Relaxed structures: amorphous Y0.6Ge0.4O1.24N0.31 on 4H-SiC

The learned potential PET-MAD made the insulator by melting and quenching. DFT then relaxed each cell, the stacks only partly.

A periodic stack with two interfaces, and hydrogen caps where the channel is cut (C120Ge16H24N14O59Si120Y24), relaxed in r2SCAN:
377
Lattice="9.2284 5.328 0 -9.2284 5.328 0 0 0 47.1952" pbc="T T T"
Si 1.52 2.704 0.016
Si 3.081 5.314 0.019
Si 6.135 5.275 0.046
Si 1.527 7.99 0.037
Si 4.586 2.655 0.076
Si -1.544 7.979 0.09
C -1.524 4.417 0.544
C -0.006 1.756 0.598
C 3.051 1.765 0.6
C -4.615 4.439 0.566
C -3.088 7.089 0.63
C 3.074 7.111 0.594
C 6.141 7.079 0.612
C 1.535 9.768 0.576
C 4.603 4.419 0.674
C 1.527 4.459 0.652
C 0.001 7.087 0.65
C -1.559 9.741 0.673
Si -0.002 1.771 2.496
Si -7.684 4.443 2.485
Si -4.618 4.44 2.47
Si -1.534 4.432 2.482
Si 1.533 4.444 2.524
Si 4.613 4.436 2.537
Si 7.687 4.437 2.537
Si -6.158 7.095 2.498
Si -3.081 7.099 2.518
Si 0.004 7.098 2.533
Si 3.079 7.11 2.498
Si 6.149 7.101 2.501
C -1.538 0.888 3.142
C 1.538 0.888 3.142
C -6.152 3.552 3.142
C -3.076 3.552 3.142
C 0 3.552 3.142
C 3.076 3.552 3.142
C 6.152 3.552 3.142
C -4.614 6.216 3.142
C -1.538 6.216 3.142
C 1.538 6.216 3.142
C 4.614 6.216 3.142
C 0 8.88 3.142
Si -1.538 0.888 5.036
Si 1.538 0.888 5.036
Si -6.152 3.552 5.036
Si -3.076 3.552 5.036
Si 0 3.552 5.036
Si 3.076 3.552 5.036
Si 6.152 3.552 5.036
Si -4.614 6.216 5.036
Si -1.538 6.216 5.036
Si 1.538 6.216 5.036
Si 4.614 6.216 5.036
Si 0 8.88 5.036
C -3.076 1.776 5.666
C 0 1.776 5.666
C 3.076 1.776 5.666
C -7.69 4.44 5.666
C -4.614 4.44 5.666
C -1.538 4.44 5.666
C 1.538 4.44 5.666
C 4.614 4.44 5.666
C 7.69 4.44 5.666
C -3.076 7.104 5.666
C 0 7.104 5.666
C 3.076 7.104 5.666
Si -3.076 1.776 7.554
Si 0 1.776 7.554
Si 3.076 1.776 7.554
Si -7.69 4.44 7.554
Si -4.614 4.44 7.554
Si -1.538 4.44 7.554
Si 1.538 4.44 7.554
Si 4.614 4.44 7.554
Si 7.69 4.44 7.554
Si -3.076 7.104 7.554
Si 0 7.104 7.554
Si 3.076 7.104 7.554
C 0 0 8.178
C -4.614 2.664 8.178
C -1.538 2.664 8.178
C 1.538 2.664 8.178
C 4.614 2.664 8.178
C -6.152 5.328 8.178
C -3.076 5.328 8.178
C 0 5.328 8.178
C 3.076 5.328 8.178
C 6.152 5.328 8.178
C -1.538 7.992 8.178
C 1.538 7.992 8.178
Si 0 0 10.071
Si -4.614 2.664 10.071
Si -1.538 2.664 10.071
Si 1.538 2.664 10.071
Si 4.614 2.664 10.071
Si -6.152 5.328 10.071
Si -3.076 5.328 10.071
Si 0 5.328 10.071
Si 3.076 5.328 10.071
Si 6.152 5.328 10.071
Si -1.538 7.992 10.071
Si 1.538 7.992 10.071
C -3.076 1.776 10.702
C 0 1.776 10.702
C 3.076 1.776 10.702
C -7.69 4.44 10.702
C -4.614 4.44 10.702
C -1.538 4.44 10.702
C 1.538 4.44 10.702
C 4.614 4.44 10.702
C 7.69 4.44 10.702
C -3.076 7.104 10.702
C 0 7.104 10.702
C 3.076 7.104 10.702
H -3.076 1.776 11.772
H 0 1.776 11.772
H 3.076 1.776 11.772
H -7.69 4.44 11.772
H -4.614 4.44 11.772
H -1.538 4.44 11.772
H 1.538 4.44 11.772
H 4.614 4.44 11.772
H 7.69 4.44 11.772
H -3.076 7.104 11.772
H 0 7.104 11.772
H 3.076 7.104 11.772
H -3.076 1.776 15.632
H 0 1.776 15.632
H 3.076 1.776 15.632
H -7.69 4.44 15.632
H -4.614 4.44 15.632
H -1.538 4.44 15.632
H 1.538 4.44 15.632
H 4.614 4.44 15.632
H 7.69 4.44 15.632
H -3.076 7.104 15.632
H 0 7.104 15.632
H 3.076 7.104 15.632
C -3.076 1.776 16.702
C 0 1.776 16.702
C 3.076 1.776 16.702
C -7.69 4.44 16.702
C -4.614 4.44 16.702
C -1.538 4.44 16.702
C 1.538 4.44 16.702
C 4.614 4.44 16.702
C 7.69 4.44 16.702
C -3.076 7.104 16.702
C 0 7.104 16.702
C 3.076 7.104 16.702
Si 0 0 17.333
Si -4.614 2.664 17.333
Si -1.538 2.664 17.333
Si 1.538 2.664 17.333
Si 4.614 2.664 17.333
Si -6.152 5.328 17.333
Si -3.076 5.328 17.333
Si 0 5.328 17.333
Si 3.076 5.328 17.333
Si 6.152 5.328 17.333
Si -1.538 7.992 17.333
Si 1.538 7.992 17.333
C 0 0 19.227
C -4.614 2.664 19.227
C -1.538 2.664 19.227
C 1.538 2.664 19.227
C 4.614 2.664 19.227
C -6.152 5.328 19.227
C -3.076 5.328 19.227
C 0 5.328 19.227
C 3.076 5.328 19.227
C 6.152 5.328 19.227
C -1.538 7.992 19.227
C 1.538 7.992 19.227
Si -3.076 1.776 19.85
Si 0 1.776 19.85
Si 3.076 1.776 19.85
Si -7.69 4.44 19.85
Si -4.614 4.44 19.85
Si -1.538 4.44 19.85
Si 1.538 4.44 19.85
Si 4.614 4.44 19.85
Si 7.69 4.44 19.85
Si -3.076 7.104 19.85
Si 0 7.104 19.85
Si 3.076 7.104 19.85
C -3.076 1.776 21.738
C 0 1.776 21.738
C 3.076 1.776 21.738
C -7.69 4.44 21.738
C -4.614 4.44 21.738
C -1.538 4.44 21.738
C 1.538 4.44 21.738
C 4.614 4.44 21.738
C 7.69 4.44 21.738
C -3.076 7.104 21.738
C 0 7.104 21.738
C 3.076 7.104 21.738
Si -1.538 0.888 22.369
Si 1.538 0.888 22.369
Si -6.152 3.552 22.369
Si -3.076 3.552 22.369
Si 0 3.552 22.369
Si 3.076 3.552 22.369
Si 6.152 3.552 22.369
Si -4.614 6.216 22.369
Si -1.538 6.216 22.369
Si 1.538 6.216 22.369
Si 4.614 6.216 22.369
Si 0 8.88 22.369
C -1.538 0.888 24.262
C 1.538 0.888 24.262
C -6.152 3.552 24.262
C -3.076 3.552 24.262
C 0 3.552 24.262
C 3.076 3.552 24.262
C 6.152 3.552 24.262
C -4.614 6.216 24.262
C -1.538 6.216 24.262
C 1.538 6.216 24.262
C 4.614 6.216 24.262
C 0 8.88 24.262
Si -3.071 1.774 24.877
Si -0.001 1.777 24.912
Si -7.685 4.444 24.923
Si -4.619 4.441 24.899
Si -1.536 4.444 24.867
Si 1.535 4.438 24.894
Si 4.617 4.436 24.891
Si 7.692 4.447 24.9
Si -6.158 7.099 24.91
Si -3.068 7.103 24.86
Si 0.004 7.107 24.902
Si 3.075 7.103 24.885
C -1.536 4.464 26.744
C -3.05 7.101 26.724
C -3.068 1.784 26.755
C -0.005 1.793 26.829
C -4.614 4.445 26.821
C 1.53 4.44 26.788
C 4.619 4.425 26.799
C -7.674 4.455 26.839
C 7.689 4.47 26.787
C -6.154 7.1 26.836
C 0.012 7.12 26.801
C 3.083 7.103 26.767
Si -3.065 5.345 27.335
Si -4.569 7.953 27.335
Si -1.556 2.71 27.373
Si -0.001 5.34 27.392
Si 3.064 5.328 27.385
Si 6.143 5.345 27.41
Si -1.537 8.029 27.41
Si 1.563 7.993 27.431
Si 4.619 7.976 27.377
Si -0.004 0.006 27.472
Si 1.529 2.677 27.468
Si -6.136 5.327 27.516
O -0.089 5.245 29.044
O 3.033 5.288 29.017
O -2.948 5.458 29.034
O -4.412 7.784 28.997
O 4.675 7.854 29.022
O 0.003 0.001 29.096
O 1.544 2.674 29.126
N -1.694 2.887 29.134
O 6.011 5.523 29.062
O 1.646 7.953 29.064
N -1.606 8.101 29.1
O -5.981 5.339 29.173
Ge -3.001 1.806 29.878
Ge -1.445 4.593 29.972
Ge -2.85 7.208 29.955
Y 3.351 3.472 30.285
Y 0.085 8.557 30.497
Y 0.149 1.631 30.622
Y 3.06 6.867 30.562
Ge -6.104 5.394 30.94
O -1.841 6.098 31.077
O 7.402 6.322 31.084
N -7.712 4.776 31.383
O 5.2 7.327 31.381
O -3.575 8.131 31.387
O -0.878 3.78 31.506
O 1.131 6.894 31.604
O -6.168 7.066 31.578
O 3.732 5.035 31.662
O -4.658 4.947 31.888
Y 5.904 5.069 31.974
Y -0.155 5.64 32.698
N -0.794 9.343 32.836
O 0.403 1.409 33.015
Y -3.171 3.408 32.961
Ge -8.408 4.901 33.039
Y -4.368 6.904 33.047
O -2.574 5.428 33.883
O 6.133 5.209 34.121
O 0.767 3.995 34.175
O -4.52 2.614 34.336
Ge -0.024 2.449 34.379
Ge -1.742 9.383 34.365
O -1.75 2.504 34.522
O 3.79 2.996 34.516
N -7.419 4.705 34.512
O -0.117 6.648 34.63
N -2.72 7.905 34.875
Ge -1.737 6.359 35.187
Y 2.58 4.804 35.429
Ge 4.966 2.926 35.862
Y -5.819 3.505 35.863
Ge -8.455 5.158 35.898
Y 5.706 6.668 35.855
O -0.979 10.041 35.854
O 0.578 1.686 35.957
O 3.287 6.706 36.355
O 4.868 4.492 36.623
O -4.67 6.866 36.81
O -1.613 5.98 36.874
N -3.971 3.666 37.078
N 1.496 9.55 37.238
O 1.907 4.386 37.325
Y 0.611 2.827 37.992
Y -3.436 5.796 38.16
Y -0.274 7.548 38.174
O 5.81 6.476 38.26
O -1.379 3.066 38.357
Ge -3.117 2.9 38.452
Y 3.098 6.062 38.641
O -2.32 7.686 38.831
Ge -7.66 4.851 38.91
Y 6.105 4.393 39.247
O 1.136 1.195 39.306
O 1.006 6.425 39.405
O -6.003 5.033 39.604
O 0.439 9.089 39.702
O -3.433 4.056 39.845
O 4.117 4.718 39.926
N 3.54 7.596 40.446
Ge -5.017 3.892 40.781
O 6.696 4.821 41.171
Y 1.274 7.631 41.372
Y -7.048 6.161 41.508
Y 4.577 5.892 41.82
N -5.125 4.852 42.314
N 0.987 10.056 42.657
O 1.898 2.437 42.859
O 2.477 6.634 42.903
Y -1.382 9.715 42.941
O 6.293 6.582 43.131
O -0.286 7.436 43.12
O 4.034 4.388 43.299
O -3.044 8.264 43.536
Y 1.973 4.461 44.029
Y 3.022 8.723 44.035
Y -4.238 6.234 44.093
Y 1.209 0.998 44.452
Ge 5.192 4.005 44.552
Ge 6.096 6.998 44.819
Ge -0.094 7.187 44.816
N -6.137 5.361 45.298
N 4.677 7.948 45.373
O -1.643 2.434 45.495
N 6.1 5.253 45.491
O -3.004 5.414 45.51
O 0.141 5.521 45.454
O 1.394 7.941 45.524
O 4.564 2.682 45.59
O 1.447 2.87 45.587
O 3.128 5.203 45.619
O -1.428 7.943 45.635
O -0.196 10.535 45.56
Si -6.144 5.327 47.035
Si -1.547 2.613 47.148
Si -4.61 2.664 47.105
Si -3.069 5.316 47.126
Si 0.019 5.328 47.182
Si -0.056 10.609 47.172

A periodic stack with two interfaces, and hydrogen caps where the channel is cut (C120Ge16H24N14O59Si120Y24), relaxed in r2SCAN:
377
Lattice="9.2284 5.328 0 -9.2284 5.328 0 0 0 45.1699" pbc="T T T"
Si 1.526 2.732 0.013
Si 3.061 5.319 0.036
Si 6.186 5.287 -0.004
Si -0.061 5.354 0.022
Si 1.537 7.995 0.005
Si -1.468 8.026 0.065
C 0.005 1.813 0.626
C 3.077 1.791 0.589
C -4.622 4.426 0.562
C -1.592 4.442 0.615
C 4.62 4.434 0.612
C -7.699 4.451 0.635
C 7.725 4.464 0.64
C -3.057 7.137 0.601
C 3.112 7.115 0.581
C 6.167 7.082 0.59
C 1.509 4.48 0.656
C 0.016 7.111 0.682
Si 0.001 1.782 2.51
Si 3.076 1.778 2.496
Si -7.694 4.442 2.51
Si -4.615 4.43 2.489
Si -1.551 4.439 2.506
Si 1.53 4.448 2.524
Si 4.617 4.434 2.507
Si 7.7 4.445 2.52
Si -3.073 7.109 2.505
Si 0.005 7.104 2.535
Si 3.088 7.109 2.494
Si 6.151 7.1 2.499
C -1.538 0.888 3.142
C 1.538 0.888 3.142
C -6.152 3.552 3.142
C -3.076 3.552 3.142
C 0 3.552 3.142
C 3.076 3.552 3.142
C 6.152 3.552 3.142
C -4.614 6.216 3.142
C -1.538 6.216 3.142
C 1.538 6.216 3.142
C 4.614 6.216 3.142
C 0 8.88 3.142
Si -1.538 0.888 5.036
Si 1.538 0.888 5.036
Si -6.152 3.552 5.036
Si -3.076 3.552 5.036
Si 0 3.552 5.036
Si 3.076 3.552 5.036
Si 6.152 3.552 5.036
Si -4.614 6.216 5.036
Si -1.538 6.216 5.036
Si 1.538 6.216 5.036
Si 4.614 6.216 5.036
Si 0 8.88 5.036
C -3.076 1.776 5.666
C 0 1.776 5.666
C 3.076 1.776 5.666
C -7.69 4.44 5.666
C -4.614 4.44 5.666
C -1.538 4.44 5.666
C 1.538 4.44 5.666
C 4.614 4.44 5.666
C 7.69 4.44 5.666
C -3.076 7.104 5.666
C 0 7.104 5.666
C 3.076 7.104 5.666
Si -3.076 1.776 7.554
Si 0 1.776 7.554
Si 3.076 1.776 7.554
Si -7.69 4.44 7.554
Si -4.614 4.44 7.554
Si -1.538 4.44 7.554
Si 1.538 4.44 7.554
Si 4.614 4.44 7.554
Si 7.69 4.44 7.554
Si -3.076 7.104 7.554
Si 0 7.104 7.554
Si 3.076 7.104 7.554
C 0 0 8.178
C -4.614 2.664 8.178
C -1.538 2.664 8.178
C 1.538 2.664 8.178
C 4.614 2.664 8.178
C -6.152 5.328 8.178
C -3.076 5.328 8.178
C 0 5.328 8.178
C 3.076 5.328 8.178
C 6.152 5.328 8.178
C -1.538 7.992 8.178
C 1.538 7.992 8.178
Si 0 0 10.071
Si -4.614 2.664 10.071
Si -1.538 2.664 10.071
Si 1.538 2.664 10.071
Si 4.614 2.664 10.071
Si -6.152 5.328 10.071
Si -3.076 5.328 10.071
Si 0 5.328 10.071
Si 3.076 5.328 10.071
Si 6.152 5.328 10.071
Si -1.538 7.992 10.071
Si 1.538 7.992 10.071
C -3.076 1.776 10.702
C 0 1.776 10.702
C 3.076 1.776 10.702
C -7.69 4.44 10.702
C -4.614 4.44 10.702
C -1.538 4.44 10.702
C 1.538 4.44 10.702
C 4.614 4.44 10.702
C 7.69 4.44 10.702
C -3.076 7.104 10.702
C 0 7.104 10.702
C 3.076 7.104 10.702
H -3.076 1.776 11.772
H 0 1.776 11.772
H 3.076 1.776 11.772
H -7.69 4.44 11.772
H -4.614 4.44 11.772
H -1.538 4.44 11.772
H 1.538 4.44 11.772
H 4.614 4.44 11.772
H 7.69 4.44 11.772
H -3.076 7.104 11.772
H 0 7.104 11.772
H 3.076 7.104 11.772
H -3.076 1.776 15.632
H 0 1.776 15.632
H 3.076 1.776 15.632
H -7.69 4.44 15.632
H -4.614 4.44 15.632
H -1.538 4.44 15.632
H 1.538 4.44 15.632
H 4.614 4.44 15.632
H 7.69 4.44 15.632
H -3.076 7.104 15.632
H 0 7.104 15.632
H 3.076 7.104 15.632
C -3.076 1.776 16.702
C 0 1.776 16.702
C 3.076 1.776 16.702
C -7.69 4.44 16.702
C -4.614 4.44 16.702
C -1.538 4.44 16.702
C 1.538 4.44 16.702
C 4.614 4.44 16.702
C 7.69 4.44 16.702
C -3.076 7.104 16.702
C 0 7.104 16.702
C 3.076 7.104 16.702
Si 0 0 17.333
Si -4.614 2.664 17.333
Si -1.538 2.664 17.333
Si 1.538 2.664 17.333
Si 4.614 2.664 17.333
Si -6.152 5.328 17.333
Si -3.076 5.328 17.333
Si 0 5.328 17.333
Si 3.076 5.328 17.333
Si 6.152 5.328 17.333
Si -1.538 7.992 17.333
Si 1.538 7.992 17.333
C 0 0 19.227
C -4.614 2.664 19.227
C -1.538 2.664 19.227
C 1.538 2.664 19.227
C 4.614 2.664 19.227
C -6.152 5.328 19.227
C -3.076 5.328 19.227
C 0 5.328 19.227
C 3.076 5.328 19.227
C 6.152 5.328 19.227
C -1.538 7.992 19.227
C 1.538 7.992 19.227
Si -3.076 1.776 19.85
Si 0 1.776 19.85
Si 3.076 1.776 19.85
Si -7.69 4.44 19.85
Si -4.614 4.44 19.85
Si -1.538 4.44 19.85
Si 1.538 4.44 19.85
Si 4.614 4.44 19.85
Si 7.69 4.44 19.85
Si -3.076 7.104 19.85
Si 0 7.104 19.85
Si 3.076 7.104 19.85
C -3.076 1.776 21.738
C 0 1.776 21.738
C 3.076 1.776 21.738
C -7.69 4.44 21.738
C -4.614 4.44 21.738
C -1.538 4.44 21.738
C 1.538 4.44 21.738
C 4.614 4.44 21.738
C 7.69 4.44 21.738
C -3.076 7.104 21.738
C 0 7.104 21.738
C 3.076 7.104 21.738
Si -1.538 0.888 22.369
Si 1.538 0.888 22.369
Si -6.152 3.552 22.369
Si -3.076 3.552 22.369
Si 0 3.552 22.369
Si 3.076 3.552 22.369
Si 6.152 3.552 22.369
Si -4.614 6.216 22.369
Si -1.538 6.216 22.369
Si 1.538 6.216 22.369
Si 4.614 6.216 22.369
Si 0 8.88 22.369
C -1.538 0.888 24.262
C 1.538 0.888 24.262
C -6.152 3.552 24.262
C -3.076 3.552 24.262
C 0 3.552 24.262
C 3.076 3.552 24.262
C 6.152 3.552 24.262
C -4.614 6.216 24.262
C -1.538 6.216 24.262
C 1.538 6.216 24.262
C 4.614 6.216 24.262
C 0 8.88 24.262
Si -0.001 1.77 24.89
Si 3.077 1.776 24.885
Si -4.62 4.436 24.905
Si -1.535 4.441 24.906
Si 1.54 4.441 24.895
Si 4.62 4.437 24.884
Si 7.687 4.443 24.876
Si -3.068 7.097 24.891
Si -0.005 7.093 24.912
Si 3.073 7.101 24.888
Si 6.152 7.102 24.884
Si 1.535 9.761 24.896
C 7.683 4.44 26.748
C -0.003 1.758 26.78
C -4.64 4.421 26.84
C -1.533 4.424 26.812
C 1.546 4.441 26.814
C 4.631 4.425 26.757
C -6.15 7.102 26.771
C -3.054 7.074 26.763
C -0.016 7.075 26.834
C 3.061 7.085 26.778
C 6.144 7.097 26.767
C 1.523 9.74 26.798
Si -1.55 2.64 27.398
Si 1.539 2.662 27.374
Si -6.19 5.338 27.386
Si -3.081 5.308 27.447
Si 3.112 5.305 27.383
Si 6.169 5.314 27.402
Si 4.6 7.949 27.386
Si -4.572 7.97 27.39
Si -1.554 8.019 27.4
Si 1.521 7.955 27.438
Si -0.033 10.621 27.408
Si 0.004 5.294 27.466
O -1.506 2.69 29.032
O 3.256 5.311 29.043
O -4.432 7.927 28.981
O -1.569 8.227 29.017
N 1.541 2.614 29.134
O -3.143 5.256 29.065
N 6.218 5.4 29.142
O -6.351 5.451 29.068
O 1.539 7.821 29.065
O 4.577 7.78 29.065
O 0.076 5.197 29.166
N -0.07 10.578 29.155
Ge 1.323 0.85 29.796
Ge 4.671 6.092 29.802
Ge 0.721 3.9 30.185
Ge 7.634 4.544 30.248
Y -2.469 6.806 30.544
Y -4.745 4.389 30.578
Ge -1.83 2.228 30.694
Y 3.665 2.592 30.74
Ge 1.225 8.073 30.76
O -0.366 8.678 31.241
O 2.036 4.268 31.335
O -2.927 8.924 31.276
O 1.738 1.232 31.426
O -3.059 3.203 31.423
O -0.388 3.163 31.362
O 2.594 8.957 31.362
N 7.636 5.982 31.549
O 4.452 6.148 31.53
N -4.383 6.29 31.536
O 1.353 6.804 31.982
O -1.474 5.844 32.209
O 3.845 3.213 32.943
Y 5.746 4.857 32.863
Y 0.143 1.497 33.036
Ge 2.356 4.186 33.105
Y 3.273 7.621 33.132
O -4.75 4.08 33.281
Y -0.349 7.232 33.324
Y -2.545 4.368 33.358
Y -5.198 6.193 33.663
O 1.16 3.338 34.01
O 3.124 5.482 34.001
O -7.444 5.703 33.96
N -0.805 9.753 34.254
O 1.533 8.175 34.489
O -1.329 2.549 34.578
O -3.165 6.005 34.689
Ge 0.941 9.817 34.869
O 5.722 3.952 34.983
O -0.028 5.881 35.002
N 5.212 7.042 35.218
Ge -1.899 9.549 35.675
Ge -2.344 1.915 35.916
O -5.548 6.644 35.976
Y 3.759 4.606 36.09
Y 0.021 4.112 36.226
N -8.02 4.668 36.644
Y 0.647 7.27 36.61
O 7.311 5.661 36.748
Y -3.397 6.802 36.659
Ge 4.3 7.623 36.681
O -1.529 8.183 36.721
O -5.124 4.063 36.778
O 2.793 6.638 36.808
Ge -6.369 5.392 36.922
O -1.794 3.055 37.161
O 2.012 3.897 37.211
O 4.921 3.493 37.679
O -0.596 5.728 37.693
N 5.058 6.999 38.213
N -6.497 6.014 38.63
O -3.516 5.646 38.731
O 1.008 7.844 38.781
Y 6.011 5.058 38.953
Y 0.67 9.937 39.01
Y 2.945 3.057 39.063
Y -3.001 3.389 39.117
Y 3.027 6.917 39.301
Y -1.135 7.01 39.453
Ge -5.093 5.493 39.669
O -1.349 9.362 39.67
O -5.252 3.707 39.947
O 4.079 4.776 40.014
O 1.574 3.091 40.728
O -8.147 4.743 41.125
O 0.084 6.364 41.082
N 6.528 6.408 41.054
O -2.513 3.91 41.151
N -5.283 6.467 41.155
O 2.909 6.755 41.377
N -2.407 7.225 41.443
Y 1.745 1.325 42.137
Y 1.396 4.823 42.14
Y 4.594 5.529 42.103
Y -1.247 9.859 42.074
Ge -2.666 2.529 42.189
Y 2.83 8.827 42.163
Ge -3.915 6.745 42.318
Ge -1.059 6.564 42.508
O -4.394 2.548 43.326
O -4.579 7.991 43.449
O 0.051 0.174 43.513
O -1.536 2.614 43.511
O 6.268 5.155 43.531
O -6.242 5.304 43.519
N -0.226 5.377 43.508
O -3.249 5.514 43.486
O 1.497 2.895 43.56
O 3.056 5.212 43.581
O 1.553 7.99 43.566
O -1.256 8.106 43.585
Si -4.557 2.639 45.082
Si 4.622 2.673 45.129
Si -3.114 5.368 45.141
Si 0.025 0.049 45.151
Si -1.536 2.668 45.161
Si -6.181 5.327 45.156
